Relaxed structures from a DFT study of the 180° domain wall on (100) in tetragonal PbTi0.667Zr0.333O3

They can include metastable forms and reference structures, such as a clean host or a free molecule. Learned potentials proposed many of the starting structures, and made any amorphous part.

The alloy with the wall at one place (O108Pb36Ti24Zr12), relaxed in r2SCAN+rVV10:
180
Lattice="8.3862 0 0.0001 0 7.9276 -0.0001 0.0419 0.017 35.771" pbc="T T T"
O 1.974 6.095 0.012
O 6.437 0.102 1.946
O 4.228 1.931 1.92
Ti 6.07 1.948 1.948
Ti 1.907 5.931 1.89
Zr 2.001 1.984 1.989
O 8.345 2.179 2.006
O 6.255 3.926 1.999
O 0.035 5.909 1.989
Zr 6.13 5.951 1.966
O 4.113 6.133 1.989
O 2.204 4.079 2.067
O 2.008 7.879 2.169
Pb 8.051 3.877 3.809
O 6.37 1.997 3.899
Pb 3.752 7.78 3.945
Pb 8.043 7.898 3.879
Pb 3.726 4.051 4.022
O 2.204 5.95 4.034
O 6.397 6.042 4.031
O 2.161 2.096 4.093
Zr 6.082 2.007 5.93
Ti 1.833 5.96 5.932
O 4.301 5.998 5.936
Ti 6.085 5.971 5.942
O 2.151 0.046 5.979
O 0.077 2.033 6
Ti 1.889 1.986 5.97
O 2.18 4.014 6.026
O 6.423 4.059 5.998
O 0.079 5.988 5.968
O 6.456 7.904 6.018
O 4.121 2.034 6.065
Pb 3.761 0.052 7.85
Pb 3.763 3.936 7.849
Pb 8.028 0.009 7.871
Pb 8.025 3.99 7.856
O 2.215 6.012 7.85
O 6.451 5.982 7.887
O 2.166 2.021 7.991
O 6.451 2.026 8.039
Ti 1.867 2.018 9.927
Ti 6.113 2.018 9.927
Zr 1.961 5.981 9.907
O 4.179 6.005 9.905
Zr 6.15 5.978 9.934
O 2.254 0.128 9.964
O 6.454 0.115 10.032
O 0.111 2.02 10.036
O 4.34 2.007 10
O 2.26 3.913 9.969
O 6.442 3.918 10.039
O 8.367 5.979 9.971
Pb 3.865 0.135 11.836
Pb 7.996 0.101 11.925
Pb 3.857 3.919 11.862
Pb 7.985 3.962 11.94
O 2.326 5.995 11.936
O 2.273 2.009 11.964
O 6.458 2.007 12.002
O 6.41 5.974 12.043
O 0.158 2.015 13.934
Ti 1.93 2.034 13.896
Ti 6.134 2.034 13.915
O 2.341 3.925 13.923
Zr 1.949 5.995 13.922
Ti 6.156 6.011 13.931
O 6.441 0.042 13.981
O 2.313 0.126 13.989
O 4.367 2.007 13.956
O 6.42 3.972 13.982
O 4.365 5.976 13.998
O 8.377 5.962 13.996
Pb 3.942 0.149 15.813
Pb 3.983 4.035 15.792
Pb 7.991 0.087 15.859
O 6.468 1.977 15.904
O 2.31 2.064 15.918
Pb 7.981 4.055 15.855
O 2.404 5.916 15.927
O 6.435 5.951 15.942
O 6.428 0.02 17.843
Ti 2.026 2.081 17.797
O 6.475 3.94 17.838
O 2.311 0.124 17.884
O 0.209 2 17.91
O 4.346 2.009 17.942
Ti 6.133 2.068 17.857
Zr 2.061 6.022 17.92
Ti 6.192 6.095 17.878
O 2.294 3.928 18.026
O 0.05 5.911 17.953
O 4.368 5.943 17.972
Pb 8.227 4.135 19.574
Pb 0.115 0.378 19.76
O 6.471 1.969 19.756
O 6.371 5.807 19.81
Pb 4.047 0.303 19.86
O 2.129 1.839 19.92
Pb 4.17 4.262 19.902
O 2.273 5.984 19.994
O 5.983 0.017 21.85
O 4.091 2.034 21.787
Zr 6.451 2.016 21.841
Ti 2.23 2.121 21.833
O 0.084 1.843 21.862
O 2.049 3.946 21.936
O 0.125 6.004 21.911
Zr 6.518 6.009 21.866
Ti 2.211 6.061 21.881
O 6.156 3.998 21.977
O 4.097 5.835 21.971
O 2.189 7.911 22.035
Pb 4.424 0.048 23.766
Pb 0.484 0.117 23.847
Pb 4.426 4.158 23.772
O 6.091 1.898 23.87
O 2.036 2.001 23.895
Pb 0.482 4.049 23.87
O 2.021 5.886 23.922
O 6.126 6.005 23.963
Ti 2.293 2.026 25.839
O 8.267 5.95 25.836
Ti 2.302 5.991 25.842
Ti 6.493 5.979 25.834
O 1.992 7.937 25.839
O 4.076 1.991 25.914
Zr 6.424 2.01 25.853
O 8.404 1.981 25.872
O 1.977 3.969 25.87
O 6.124 4.063 25.941
O 4.063 5.96 25.907
O 6.135 7.873 26.015
Pb 0.366 0.07 27.703
Pb 0.363 3.944 27.71
O 1.95 1.982 27.819
Pb 4.561 4.029 27.816
O 1.898 5.96 27.75
Pb 4.557 7.91 27.827
O 6.07 2.027 27.946
O 6.15 5.941 27.894
O 1.877 0.082 29.803
Ti 2.273 1.993 29.755
Ti 6.433 1.985 29.818
O 8.19 2.003 29.811
O 1.865 3.907 29.778
Ti 6.438 5.947 29.767
Zr 2.214 5.953 29.799
O 8.234 5.965 29.849
O 6.136 0.022 29.858
O 4.038 2.006 29.857
O 6.148 3.992 29.898
O 4.182 5.979 29.857
O 1.835 2.016 31.682
Pb 0.236 3.898 31.676
Pb 4.596 3.968 31.73
Pb 0.261 7.925 31.69
Pb 4.572 7.862 31.692
O 6.116 2.009 31.807
O 6.125 6.007 31.812
O 1.856 5.962 31.85
Ti 6.355 1.89 33.736
Zr 2.199 1.984 33.708
O 6.128 4.025 33.738
Ti 2.177 5.904 33.744
Ti 6.448 5.908 33.722
O 6.147 0.034 33.771
O 4.192 2.048 33.846
O 8.196 2.02 33.77
O 1.892 4.048 33.781
O 3.984 5.999 33.796
O 8.221 5.994 33.837
O 1.838 7.879 33.752
Pb 4.456 3.836 35.575
Pb 4.246 7.662 35.628
Pb 0.142 7.78 35.59
O 1.874 1.997 35.737
O 6.268 2.154 35.734
Pb 8.302 3.67 35.734
O 6.092 6.01 35.65

The alloy with the wall at one place (O108Pb36Ti24Zr12), relaxed in r2SCAN+rVV10:
180
Lattice="8.3862 0 -0.0046 0 7.9276 -0.0061 -0.0193 -0.0275 35.7583" pbc="T T T"
O 2.035 1.817 0.043
Pb 8.378 4.24 0.034
O 1.887 5.962 0.12
O 0.068 2.023 1.903
O 4.077 1.817 1.988
Zr 6.098 1.996 1.968
Ti 1.93 2.102 1.961
Ti 1.952 6.044 2.009
O 4.035 5.988 2.037
Zr 6.029 5.99 1.993
O 6.57 7.924 1.965
O 2.116 3.925 2.061
O 6.383 3.978 2.106
O 0.063 5.806 2.093
O 1.965 7.892 2.147
Pb 8.113 0.026 3.906
Pb 8.123 4.147 3.896
Pb 3.678 0.105 3.977
O 6.454 1.87 3.996
O 2.122 1.978 4.017
Pb 3.679 4.033 3.997
O 2.136 5.866 4.045
O 6.422 5.986 4.089
O 0.082 1.967 6.038
Ti 1.865 2.013 5.965
O 4.14 1.951 5.993
Zr 6.12 1.996 5.979
O 2.186 3.948 5.987
O 0.097 5.932 6.03
O 4.276 5.933 5.958
Ti 1.858 5.979 5.968
Ti 6.049 5.962 5.963
O 2.161 7.917 5.962
O 6.411 4.043 6.064
O 6.42 7.852 6.126
Pb 3.794 0.074 7.832
Pb 3.789 3.945 7.843
O 2.207 1.972 7.942
Pb 7.984 4.033 7.943
O 2.259 5.926 7.874
Pb 7.982 7.914 7.945
O 6.39 5.919 8.016
O 6.471 1.978 8.07
O 2.28 0.07 9.909
Ti 1.881 1.988 9.881
O 4.35 1.959 9.933
Ti 6.107 2.002 9.945
O 2.287 3.895 9.914
Zr 1.941 5.958 9.924
Ti 6.102 5.961 9.893
O 0.116 1.98 9.979
O 6.395 3.953 10.006
O 4.306 5.941 9.972
O 8.359 5.906 9.972
O 6.404 7.91 9.986
Pb 3.918 0.089 11.805
O 2.318 1.965 11.805
Pb 3.892 3.987 11.824
Pb 7.968 4.049 11.816
Pb 7.94 0.012 11.856
O 6.42 1.944 11.928
O 6.416 5.915 11.933
O 2.295 5.932 11.974
Zr 1.952 1.994 13.832
Ti 6.09 5.997 13.848
O 4.34 1.954 13.89
Ti 6.182 2.09 13.862
O 6.384 3.942 13.872
O 2.315 4.024 13.875
O 0.166 5.906 13.92
Ti 1.974 6.001 13.87
O 2.257 7.856 13.892
O 6.409 7.877 13.866
O 8.344 1.923 13.961
O 4.315 5.909 13.959
Pb 8.083 0.148 15.695
Pb 4.011 4.13 15.715
Pb 8.305 4.252 15.757
O 6.439 5.878 15.769
Pb 4.24 0.31 15.856
O 6.269 1.834 15.851
O 2.272 1.979 15.856
O 2.133 5.786 15.902
Ti 6.425 2.015 17.84
O 8.266 2.03 17.805
O 6.058 3.859 17.846
Ti 2.204 5.96 17.785
O 6.24 0.035 17.875
O 4.151 1.782 17.892
Zr 2.111 1.977 17.881
O -0.005 5.751 17.869
Zr 6.364 5.938 17.856
O 4.073 5.976 17.876
O 1.903 7.808 17.941
O 2.099 4.008 18.061
Pb 4.448 0.089 19.708
O 6.126 1.954 19.788
Pb 4.453 3.996 19.777
Pb 0.358 4.11 19.838
O 1.905 5.943 19.918
O 6.099 5.852 19.919
Pb 0.384 7.845 19.912
O 1.949 1.852 19.982
Zr 6.417 1.956 21.822
Ti 2.278 5.933 21.82
Ti 6.413 5.919 21.832
O 8.197 5.888 21.82
O -0.009 1.923 21.949
O 4.035 1.924 21.886
Ti 2.223 1.982 21.861
O 1.959 3.913 21.851
O 6.043 3.984 21.901
O 4.032 5.898 21.851
O 6.073 7.829 21.88
O 1.933 7.871 21.917
Pb 0.349 0.035 23.744
Pb 0.351 3.919 23.744
O 1.902 5.855 23.737
Pb 4.474 7.908 23.741
Pb 4.472 3.96 23.769
O 6.046 5.903 23.774
O 6.049 1.927 23.927
O 1.946 1.955 23.876
O 1.851 0.049 25.828
Ti 2.248 1.947 25.818
Ti 6.388 1.947 25.818
Zr 2.154 5.913 25.795
Zr 6.351 5.913 25.823
O 8.322 5.876 25.78
O 6.057 0.039 25.929
O 4.003 1.929 25.92
O 8.161 1.943 25.882
O 1.865 3.834 25.873
O 6.047 3.842 25.91
O 4.134 5.897 25.856
Pb 0.254 0.074 27.745
Pb 0.256 3.857 27.742
Pb 4.508 0.036 27.82
O 1.845 1.914 27.849
Pb 4.518 3.899 27.83
O 1.786 5.928 27.822
O 6.044 1.938 27.887
O 6.095 5.882 27.928
O 3.96 1.936 29.821
O 8.138 1.926 29.833
Ti 2.188 1.96 29.786
Ti 6.371 1.962 29.804
O 1.781 3.847 29.8
Zr 2.168 5.919 29.808
Ti 6.35 5.937 29.819
O 1.802 0.048 29.878
O 6.086 3.894 29.873
O 4.126 5.883 29.879
O 8.14 5.9 29.878
O 6.062 7.892 29.851
Pb 4.515 0.011 31.746
Pb 0.179 0.076 31.709
Pb 0.138 3.958 31.685
Pb 4.523 3.983 31.743
O 6.04 1.894 31.788
O 1.807 1.99 31.803
O 1.718 5.833 31.813
O 6.069 5.877 31.825
Ti 2.096 2.005 33.686
Ti 6.374 1.991 33.744
O 6.033 3.862 33.719
O 6.078 7.87 33.723
O 1.812 0.047 33.763
O 3.913 1.923 33.793
O 8.16 1.93 33.821
O 4.071 5.832 33.836
Zr 2.06 5.946 33.806
O 8.139 5.867 33.848
Ti 6.316 6.019 33.765
O 1.827 3.85 33.909
Pb 4.301 4.087 35.46
Pb 4.025 0.329 35.65
O 6.054 1.921 35.641
O 6.156 5.756 35.695
Pb 0.094 0.254 35.754

The alloy with the wall at one place (O108Pb36Ti24Zr12), relaxed in r2SCAN+rVV10:
180
Lattice="8.3862 0 0 0 7.9276 0 -0.0388 -0.0551 35.7582" pbc="T T T"
Pb 0.119 0.286 0.029
O 2.05 1.821 0.018
Pb 0.004 4.236 0.087
O 1.913 5.945 0.112
O 0.079 2.037 1.866
O 6.588 0.003 1.964
O 4.088 1.817 1.971
Zr 6.109 2.001 1.968
Ti 1.942 2.11 1.974
O 2.13 3.925 2.042
O 4.049 5.993 2.024
Zr 6.042 5.999 1.996
Ti 1.963 6.051 2.013
O 6.392 3.984 2.082
O 0.072 5.8 2.068
O 1.97 7.894 2.117
Pb 8.123 4.162 3.934
Pb 8.103 0.034 3.96
Pb 3.681 0.114 3.999
O 6.469 1.88 3.992
O 2.122 1.975 3.99
Pb 3.685 4.042 4.009
O 2.139 5.867 4.03
O 6.437 5.987 4.085
O 4.269 5.936 5.932
O 2.15 7.914 5.944
O 4.134 1.943 5.961
O 0.081 1.964 6.029
Ti 1.869 2.024 5.975
Zr 6.11 2.009 5.98
O 2.184 3.946 5.965
O 6.42 4.049 6.038
O 0.108 5.919 6.038
Ti 1.877 5.989 5.976
Ti 6.037 5.969 5.968
O 6.441 7.855 6.098
Pb 8.005 0.029 7.938
Pb 3.769 0.119 7.891
O 2.195 1.958 7.91
Pb 3.756 3.955 7.896
Pb 8.009 4.094 7.936
O 2.257 5.915 7.867
O 6.38 5.908 8.005
O 6.47 1.963 8.056
O 2.207 0.069 9.826
O 2.192 3.88 9.815
O 4.329 1.931 9.924
Ti 1.855 2.017 9.915
Ti 6.126 2.09 9.927
Ti 6.128 6.03 9.887
O 0.05 1.936 10.011
O 6.327 3.939 10.006
O 4.279 5.912 10.007
O 8.34 5.884 10
Zr 1.986 5.977 9.959
O 6.373 7.882 9.973
Pb 8.133 0.219 11.82
Pb 4.235 0.315 11.813
O 2.15 1.892 11.789
O 6.25 1.829 11.911
Pb 4.347 4.208 11.906
Pb 8.208 4.274 11.91
O 6.254 5.835 11.93
O 2.041 5.83 12.001
O 8.228 1.948 13.799
Zr 2.132 2.006 13.822
O 6.13 3.897 13.844
O 4.088 5.894 13.838
O 4.165 1.888 13.877
Ti 6.386 2.05 13.895
O 8.174 5.864 13.924
Ti 2.287 5.965 13.871
Ti 6.366 6.042 13.887
O 6.205 7.889 13.915
O 1.934 4.03 14.018
O 1.915 7.822 13.969
Pb 4.503 0.15 15.828
O 6.149 1.965 15.84
Pb 4.522 3.938 15.827
Pb 0.289 4.104 15.813
O 6.056 5.85 15.794
Pb 0.302 7.877 15.803
O 1.793 1.907 15.876
O 1.914 5.935 15.917
O 6.074 0.046 17.834
O 4.116 1.918 17.777
Ti 2.2 5.937 17.821
Zr 2.157 1.97 17.885
Ti 6.41 1.972 17.857
O 8.193 1.976 17.922
O 6.025 3.876 17.858
O 1.904 4.02 17.936
O 4.007 5.933 17.896
Zr 6.376 5.935 17.851
O 8.329 5.895 17.889
O 1.864 7.832 17.952
Pb 4.449 -0.015 19.797
O 6.036 1.949 19.79
Pb 4.451 3.968 19.811
Pb 0.339 4.032 19.877
O 1.881 5.921 19.897
O 6.007 5.917 19.91
Pb 0.343 7.839 19.888
O 1.901 1.947 19.97
Zr 6.37 1.956 21.832
Ti 2.231 5.921 21.815
O 3.982 5.919 21.843
Ti 6.378 5.92 21.842
O 8.154 5.911 21.805
O 1.895 -0.031 21.873
O 3.989 1.948 21.896
Ti 2.187 1.96 21.867
O 8.326 1.955 21.928
O 1.901 3.937 21.866
O 5.998 3.997 21.851
O 6.005 7.838 21.859
O 1.853 5.909 23.726
Pb 0.321 0.018 23.759
Pb 4.438 -0.029 23.802
Pb 0.321 3.894 23.756
Pb 4.438 3.941 23.807
O 6.025 5.91 23.762
O 1.896 1.957 23.864
O 6.017 1.95 23.922
O 1.828 0.056 25.815
Ti 6.364 1.95 25.83
Ti 2.215 1.951 25.83
O 1.829 3.843 25.836
Zr 2.123 5.915 25.791
O 4.105 5.905 25.811
Zr 6.328 5.913 25.828
O 8.294 5.912 25.777
O 6.014 0.045 25.894
O 3.97 1.945 25.893
O 8.133 1.942 25.879
O 6.019 3.849 25.896
Pb 4.494 0.028 27.849
Pb 0.24 0.07 27.767
O 1.824 1.93 27.835
Pb 0.242 3.852 27.776
O 1.775 5.926 27.815
O 6.02 1.936 27.873
Pb 4.502 3.897 27.859
O 6.063 5.899 27.918
O 6.048 -0.032 29.843
O 1.788 0.05 29.85
O 3.947 1.937 29.808
O 8.126 1.935 29.816
Ti 2.177 1.959 29.801
Ti 6.362 1.961 29.809
O 1.772 3.849 29.788
O 6.065 3.897 29.844
Zr 2.153 5.92 29.808
Ti 6.346 5.933 29.823
O 4.11 5.889 29.87
O 8.13 5.9 29.853
Pb 0.186 0.079 31.747
Pb 0.154 3.943 31.732
Pb 4.514 0.006 31.762
O 6.036 1.902 31.775
O 1.801 1.983 31.79
Pb 4.52 3.984 31.759
O 1.707 5.84 31.807
O 6.068 5.874 31.811
O 1.817 0.045 33.736
Ti 2.113 2.002 33.706
Ti 6.372 1.989 33.747
O 6.037 3.865 33.71
O 6.08 7.869 33.706
O 3.924 1.923 33.777
O 8.156 1.923 33.806
O 4.073 5.824 33.822
Zr 2.062 5.946 33.809
O 8.143 5.874 33.837
Ti 6.326 6.015 33.765
O 1.822 3.848 33.864
Pb 4.291 4.082 35.478
O 6.044 1.889 35.636
Pb 4.003 0.303 35.676
O 6.14 5.739 35.688

The alloy with the wall at one place (O108Pb36Ti24Zr12), relaxed in r2SCAN+rVV10:
180
Lattice="8.3862 0 0 0 7.9276 0 -0.0388 -0.0551 35.7582" pbc="T T T"
Pb 0.109 0.283 0.022
O 2.041 1.814 0.03
Pb 8.376 4.235 0.077
O 1.896 5.954 0.118
O 0.068 2.034 1.875
O 6.576 -0.002 1.968
O 4.077 1.813 1.981
Zr 6.098 1.995 1.971
Ti 1.929 2.104 1.97
Ti 1.947 6.045 2.014
O 4.037 5.992 2.03
Zr 6.029 5.993 2
O 2.121 3.923 2.05
O 6.38 3.979 2.092
O 0.062 5.798 2.081
O 1.96 7.892 2.139
Pb 8.104 4.145 3.935
Pb 8.092 0.017 3.956
Pb 3.668 0.101 3.99
O 6.458 1.877 3.996
O 2.113 1.978 4.006
Pb 3.674 4.031 4.007
O 2.132 5.865 4.04
O 6.42 5.983 4.088
O 4.125 1.946 5.981
O 0.072 1.969 6.029
Ti 1.853 2.01 5.97
Zr 6.103 1.993 5.984
O 2.176 3.946 5.983
O 0.088 5.928 6.02
O 4.261 5.934 5.952
Ti 1.848 5.972 5.972
Ti 6.033 5.958 5.975
O 2.148 7.914 5.957
O 6.401 4.04 6.05
O 6.415 7.85 6.112
Pb 3.772 0.061 7.851
O 2.192 1.961 7.936
Pb 3.771 3.939 7.862
O 2.245 5.929 7.875
Pb 7.955 4.02 7.977
O 6.363 5.918 8.007
Pb 7.958 7.906 7.982
O 6.449 1.979 8.065
O 2.257 0.059 9.915
Ti 1.864 1.978 9.884
O 4.313 1.963 9.921
Ti 6.069 1.985 9.948
O 2.266 3.889 9.899
Zr 1.903 5.943 9.93
Ti 6.08 5.947 9.903
O 8.327 5.92 9.948
O 0.1 1.974 9.965
O 6.364 3.951 9.997
O 4.282 5.933 9.973
O 6.372 7.911 9.978
Pb 3.878 0.024 11.823
O 2.287 1.977 11.808
Pb 3.879 3.965 11.829
Pb 7.912 -0.002 11.877
O 6.391 1.953 11.911
Pb 7.916 3.976 11.867
O 6.381 5.93 11.924
O 2.266 5.92 11.979
Zr 1.917 1.978 13.826
O 4.303 1.966 13.849
Ti 6.097 1.985 13.875
O 8.339 1.954 13.901
O 6.387 3.943 13.86
O 2.278 4.027 13.927
O 0.111 5.924 13.863
Ti 1.875 5.943 13.871
Ti 6.087 5.954 13.851
O 2.285 7.843 13.901
O 6.371 7.904 13.872
O 4.323 5.914 13.955
Pb 7.944 0.089 15.801
O 6.37 1.959 15.821
Pb 7.94 3.931 15.768
Pb 3.871 4.084 15.778
O 6.451 5.891 15.774
Pb 3.869 7.9 15.787
O 2.332 1.938 15.856
O 2.231 5.935 15.894
O 6.355 0.042 17.739
O 6.383 3.862 17.757
Ti 1.937 5.981 17.794
O -0.007 1.872 17.891
Zr 1.99 2.025 17.859
Ti 6.129 2.004 17.865
O 2.184 4.036 17.92
O 0.095 5.931 17.905
Zr 6.217 5.95 17.871
O 2.254 7.837 17.912
O 4.279 1.922 17.959
O 4.184 5.898 17.973
Pb 4.068 0.143 19.725
Pb -0.012 0.29 19.802
O 6.298 1.837 19.775
Pb 4.069 4.292 19.829
Pb 0.165 4.25 19.935
O 2.018 5.847 19.89
O 6.251 5.845 19.931
O 2.066 1.795 19.955
O 8.345 1.868 21.841
Zr 6.321 2.002 21.813
O 1.929 3.884 21.805
O 4 5.878 21.798
O 8.253 5.873 21.824
Ti 2.2 6.034 21.827
Ti 6.437 5.961 21.832
O 4.041 1.932 21.879
Ti 2.203 2.031 21.865
O 6.102 4.012 21.931
O 6.1 7.828 21.927
O 1.992 7.876 21.957
Pb 0.305 0.131 23.75
O 1.919 5.79 23.729
Pb 4.478 0.008 23.775
Pb 0.324 3.965 23.789
Pb 4.451 4.054 23.774
O 6.029 5.909 23.78
O 6.067 1.91 23.931
O 1.901 1.969 23.858
O 8.314 5.863 25.735
O 1.84 0.056 25.8
Ti 2.236 1.959 25.826
Ti 6.373 1.958 25.818
Zr 2.138 5.932 25.794
O 4.121 5.881 25.832
Zr 6.344 5.922 25.834
O 6.038 0.043 25.93
O 3.99 1.939 25.897
O 8.15 1.937 25.88
O 1.845 3.839 25.87
O 6.041 3.848 25.904
Pb 4.506 0.044 27.848
Pb 0.248 0.097 27.774
O 1.838 1.912 27.838
Pb 0.253 3.86 27.762
Pb 4.513 3.907 27.842
O 1.768 5.931 27.815
O 6.028 1.94 27.887
O 6.086 5.882 27.927
O 6.053 -0.035 29.848
O 3.954 1.935 29.82
O 8.132 1.926 29.82
Ti 2.184 1.961 29.803
Ti 6.366 1.966 29.81
O 1.777 3.847 29.785
Zr 2.158 5.921 29.807
Ti 6.349 5.936 29.827
O 1.792 0.05 29.862
O 6.077 3.896 29.867
O 4.116 5.885 29.869
O 8.135 5.9 29.876
Pb 0.182 0.079 31.737
Pb 0.146 3.955 31.718
Pb 4.514 0.007 31.762
O 6.038 1.894 31.784
O 1.803 1.988 31.796
Pb 4.519 3.985 31.756
O 1.718 5.83 31.81
O 6.062 5.878 31.82
O 1.812 0.044 33.743
Ti 2.104 2.002 33.703
Ti 6.371 1.989 33.748
O 6.033 3.863 33.714
O 6.078 7.868 33.72
O 3.916 1.921 33.786
O 8.156 1.925 33.816
O 4.069 5.826 33.834
Zr 2.058 5.944 33.811
O 8.139 5.868 33.838
Ti 6.32 6.015 33.769
O 1.823 3.847 33.886
Pb 4.284 4.071 35.474
O 6.036 1.891 35.641
Pb 3.999 0.299 35.671
O 6.14 5.731 35.693

The alloy with the wall at one place (O108Pb36Ti24Zr12), relaxed in r2SCAN+rVV10:
180
Lattice="8.3862 0 0 0 7.9276 0 -0.0388 -0.0551 35.7582" pbc="T T T"
Pb 0.112 0.285 0.029
O 2.045 1.817 0.035
Pb 8.377 4.238 0.081
O 1.901 5.952 0.122
O 0.07 2.034 1.878
O 6.578 -0.001 1.976
O 4.078 1.814 1.988
Zr 6.099 1.996 1.977
Ti 1.931 2.106 1.976
Ti 1.949 6.045 2.018
O 4.039 5.993 2.037
Zr 6.031 5.995 2.004
O 2.123 3.924 2.058
O 6.381 3.98 2.096
O 0.064 5.799 2.084
O 1.96 7.892 2.142
Pb 8.104 4.145 3.939
Pb 8.094 0.019 3.96
Pb 3.666 0.1 3.995
O 6.46 1.88 4.002
O 2.109 1.977 4.011
Pb 3.673 4.034 4.013
O 2.131 5.868 4.045
O 6.42 5.984 4.093
O 4.122 1.949 5.984
O 0.069 1.97 6.038
Ti 1.85 2.011 5.975
Zr 6.099 1.994 5.989
O 2.172 3.947 5.986
O 0.085 5.93 6.026
O 4.259 5.934 5.955
Ti 1.845 5.974 5.977
Ti 6.031 5.959 5.979
O 2.145 7.915 5.965
O 6.399 4.042 6.055
O 6.411 7.851 6.118
Pb 3.767 0.061 7.857
O 2.19 1.965 7.941
Pb 3.766 3.937 7.868
O 2.242 5.928 7.88
Pb 7.951 4.019 7.98
O 6.356 5.919 8.013
Pb 7.954 7.907 7.987
O 6.439 1.984 8.071
O 2.249 0.06 9.913
Ti 1.855 1.978 9.89
O 4.307 1.965 9.932
O 2.257 3.889 9.906
Zr 1.896 5.943 9.934
Ti 6.073 5.946 9.905
O 6.366 -0.013 9.983
O 0.091 1.976 9.965
Ti 6.062 1.984 9.954
O 6.356 3.954 10.007
O 4.275 5.937 9.979
O 8.32 5.925 9.954
Pb 3.869 0.012 11.83
O 2.268 1.971 11.813
Pb 3.868 3.959 11.838
Pb 7.904 -0.013 11.881
O 6.388 1.956 11.92
Pb 7.908 3.975 11.876
O 6.376 5.941 11.928
O 2.253 5.931 11.983
Zr 1.909 1.973 13.832
O 4.29 1.971 13.835
O 6.365 -0.014 13.884
Ti 6.079 1.977 13.873
O 8.33 1.964 13.931
O 6.374 3.948 13.861
O 2.261 4.024 13.922
O 0.101 5.929 13.868
Ti 1.865 5.937 13.878
O 4.309 5.924 13.936
Ti 6.067 5.943 13.85
O 2.265 7.843 13.924
Pb 7.95 0.066 15.787
O 6.337 1.984 15.841
Pb 7.947 3.905 15.767
Pb 3.833 4.031 15.806
O 6.435 5.904 15.777
Pb 3.827 7.868 15.815
O 2.332 1.963 15.864
O 2.218 5.924 15.891
O 6.408 0.05 17.808
O -0.019 1.919 17.812
Ti 6.086 1.975 17.84
Ti 1.898 5.943 17.801
Zr 6.132 5.939 17.836
Zr 1.931 1.977 17.876
O 4.295 1.977 17.92
O 6.45 3.881 17.859
O 2.208 4.024 17.926
O 4.171 5.884 17.921
O 0.101 5.952 17.864
O 2.263 7.836 17.894
Pb 8.027 0.051 19.784
O 6.439 1.919 19.783
Pb 8.019 3.998 19.808
Pb 3.801 4.115 19.801
Pb 3.77 7.892 19.849
O 2.196 5.934 19.878
O 6.493 5.934 19.891
O 2.205 1.882 19.958
O 6.469 4 21.747
Zr 6.154 1.986 21.843
Ti 1.958 2.079 21.843
O 2.151 3.919 21.807
O 4.297 5.864 21.792
Ti 1.883 6.006 21.797
Ti 6.113 5.976 21.83
O 6.397 7.835 21.839
O 0.105 1.913 21.899
O 0.099 5.912 21.914
O 2.197 7.865 21.898
O 4.144 1.915 21.973
Pb 3.913 0.221 23.705
Pb 4.06 4.205 23.713
Pb 8.262 4.212 23.72
O 6.24 5.729 23.742
O 2.2 5.796 23.709
Pb 0.061 0.302 23.853
O 2.068 1.86 23.861
O 6.33 1.94 23.927
O 8.316 5.902 25.612
O 1.94 0.053 25.825
Ti 6.39 1.977 25.806
O 4.131 5.769 25.783
Zr 2.089 5.941 25.794
Zr 6.272 5.961 25.809
O 8.202 1.859 25.909
Ti 2.253 2.002 25.851
O 4.037 1.985 25.863
O 1.868 3.836 25.876
O 6.071 0.051 25.958
O 6.195 3.844 26.014
Pb 0.247 0.135 27.799
Pb 0.248 3.859 27.771
Pb 4.545 3.918 27.828
O 1.757 5.903 27.814
Pb 4.524 0.081 27.866
O 1.871 1.917 27.85
O 6.034 1.917 27.917
O 6.11 5.901 27.922
O 3.97 1.936 29.84
O 8.149 1.917 29.81
Ti 2.2 1.966 29.821
Ti 6.377 1.973 29.822
O 1.782 3.847 29.801
Zr 2.17 5.921 29.804
Ti 6.359 5.942 29.822
O 1.812 0.05 29.866
O 6.058 -0.037 29.866
O 6.101 3.898 29.871
O 4.128 5.877 29.862
O 8.146 5.903 29.883
Pb 0.196 0.077 31.743
Pb 0.156 3.965 31.722
Pb 4.524 0.008 31.769
O 6.052 1.895 31.794
O 1.81 1.983 31.802
Pb 4.53 3.993 31.759
O 1.733 5.834 31.81
O 6.069 5.875 31.825
Ti 2.11 2.004 33.712
O 6.042 3.863 33.724
O 6.086 7.868 33.726
O 1.82 0.044 33.751
O 3.922 1.923 33.794
O 8.165 1.925 33.827
Ti 6.38 1.99 33.755
O 4.077 5.825 33.838
Zr 2.066 5.945 33.815
O 8.148 5.869 33.838
Ti 6.327 6.016 33.771
O 1.83 3.848 33.886
Pb 4.292 4.07 35.477
O 6.04 1.889 35.648
Pb 4.004 0.301 35.675
O 6.147 5.733 35.698
